Relaxed surfaces of Al3AsP2 (Cmc21)

Miller indices refer to the conventional cell with roughly a = 11.7 Å, b = 6.8 Å, c = 6.4 Å. A slab's termination, or an adsorbate's site, needn't be the most stable one. Unless it was free, the lattice is the bulk crystal's, which may come from another functional.

A (110) slab (12 Al, 4 As and 8 P atoms), relaxed in r2SCAN+rVV10:
24
Lattice="6.4173 0 0 0 6.7624 0 0 0 23.6852" pbc="T T F"
As 4.002 5.51 6.749
P 0.806 1.222 6.816
Al 2.985 0.802 7.418
Al 6.241 6.002 7.437
Al 0.038 2.256 8.783
P 4.057 2.271 8.896
P 0.845 4.494 8.923
Al 3.248 4.516 8.863
As 0.849 1.124 10.826
Al 3.31 1.111 10.845
P 4.054 5.614 10.834
Al 0.025 5.572 10.894
Al 0.101 2.271 12.84
Al 3.233 4.572 12.791
As 4.058 2.259 12.86
P 0.845 4.53 12.851
P 0.849 1.111 14.789
Al 0.039 5.629 14.822
P 4.053 5.65 14.762
Al 3.247 1.126 14.902
Al 3.033 4.142 16.248
Al 6.194 2.58 16.267
P 4.015 2.161 16.869
As 0.794 4.635 16.936

A (100) slab (12 Al, 4 As and 8 P atoms), relaxed in r2SCAN+rVV10 with the first 8 atoms held:
24
Lattice="6.4173 0 0 0 6.7634 0 0 0 23.6653" pbc="T T F"
P 0.8 2.265 10.849
Al 3.181 2.279 10.817
P 4.009 4.498 10.849
Al 6.389 4.484 10.817
As 4.012 1.142 12.816
Al 0.045 1.183 12.816
As 0.804 5.622 12.816
Al 3.254 5.58 12.816
As 0.742 2.1 6.751
As 3.951 4.664 6.751
Al 2.992 2.575 7.401
Al 6.201 4.189 7.401
Al 0 1.14 8.885
P 4.014 1.111 8.919
Al 3.209 5.624 8.885
P 0.805 5.653 8.919
P 0.805 2.278 14.799
P 4.014 4.485 14.799
Al 3.207 2.244 14.881
Al 6.416 4.52 14.881
Al 6.154 0.764 16.239
Al 2.945 5.999 16.239
P 3.976 1.196 16.844
P 0.767 5.567 16.844

A (010) slab (24 Al, 8 As and 16 P atoms), relaxed in r2SCAN+rVV10:
48
Lattice="6.4173 0 0 0 11.7123 0 0 0 25.2423" pbc="T T F"
As 3.916 5.856 6.742
P 3.944 1.964 6.801
P 3.944 9.749 6.801
Al 6.084 1.999 7.484
Al 6.119 5.856 7.53
Al 6.084 9.714 7.484
Al 3.387 0 7.973
Al 3.304 3.865 8.037
Al 3.304 7.847 8.037
As 0.887 0 8.082
P 0.861 3.905 8.123
P 0.861 7.807 8.123
P 4.049 3.89 10.325
P 4.049 7.822 10.325
Al 0.085 0 10.446
As 4.051 0 10.363
Al 0.013 3.862 10.378
Al 0.013 7.85 10.378
Al 3.319 5.856 11.413
P 0.857 1.968 11.512
Al 3.244 2.002 11.503
As 0.865 5.856 11.498
P 0.857 9.745 11.512
Al 3.244 9.711 11.503
Al 0.035 2.002 13.74
P 4.066 1.968 13.731
As 4.073 5.856 13.744
Al 0.035 9.711 13.74
P 4.066 9.745 13.731
Al 0.111 5.856 13.83
Al 3.294 0 14.796
As 0.843 0 14.88
P 0.84 3.89 14.917
Al 3.222 3.862 14.864
P 0.84 7.822 14.917
Al 3.222 7.85 14.864
P 4.07 3.905 17.12
P 4.07 7.807 17.12
As 4.096 0 17.16
Al 0.095 3.865 17.205
Al 0.095 7.847 17.205
Al 0.178 0 17.269
Al 2.911 5.856 17.712
Al 2.876 1.999 17.759
Al 2.876 9.714 17.759
P 0.735 1.964 18.441
P 0.735 9.749 18.441
As 0.708 5.856 18.5

A (310) slab (24 Al, 8 As and 16 P atoms), relaxed in r2SCAN+rVV10:
48
Lattice="6.4173 0 0 0 11.714 0 0 0 25.2469" pbc="T T F"
As 0.695 7.797 6.717
P 0.734 0.019 6.803
P 0.743 3.903 6.832
Al 2.874 0.053 7.487
Al 2.877 3.902 7.546
Al 2.906 7.761 7.471
Al 0.095 1.955 7.981
Al 0.094 5.819 8.04
Al 0.178 9.802 8.034
P 4.075 1.965 8.098
P 4.068 5.835 8.124
As 4.09 9.773 8.11
As 0.843 1.939 10.345
P 0.841 5.875 10.327
P 0.843 9.762 10.347
Al 3.297 1.911 10.38
Al 3.222 5.899 10.379
Al 3.222 9.762 10.448
Al 0.034 7.813 11.413
As 4.072 3.92 11.528
Al 0.112 3.957 11.507
P 4.067 7.81 11.486
Al 0.037 11.664 11.505
P 4.068 11.699 11.514
P 0.859 0.016 13.733
Al 3.245 0.051 13.742
As 0.864 7.795 13.719
Al 3.32 7.758 13.739
P 0.858 3.905 13.761
Al 3.243 3.903 13.834
Al 0.013 1.953 14.799
P 4.051 1.953 14.9
Al 0.013 5.816 14.868
P 4.049 5.84 14.919
Al 0.089 9.804 14.867
As 4.052 9.776 14.901
As 0.882 1.942 17.137
P 0.86 5.88 17.123
P 0.866 9.75 17.149
Al 3.387 1.913 17.213
Al 3.303 5.896 17.207
Al 3.303 9.761 17.265
Al 6.086 7.813 17.701
Al 6.115 3.954 17.776
Al 6.082 11.662 17.76
P 3.951 7.812 18.414
P 3.943 11.696 18.444
As 3.904 3.918 18.53
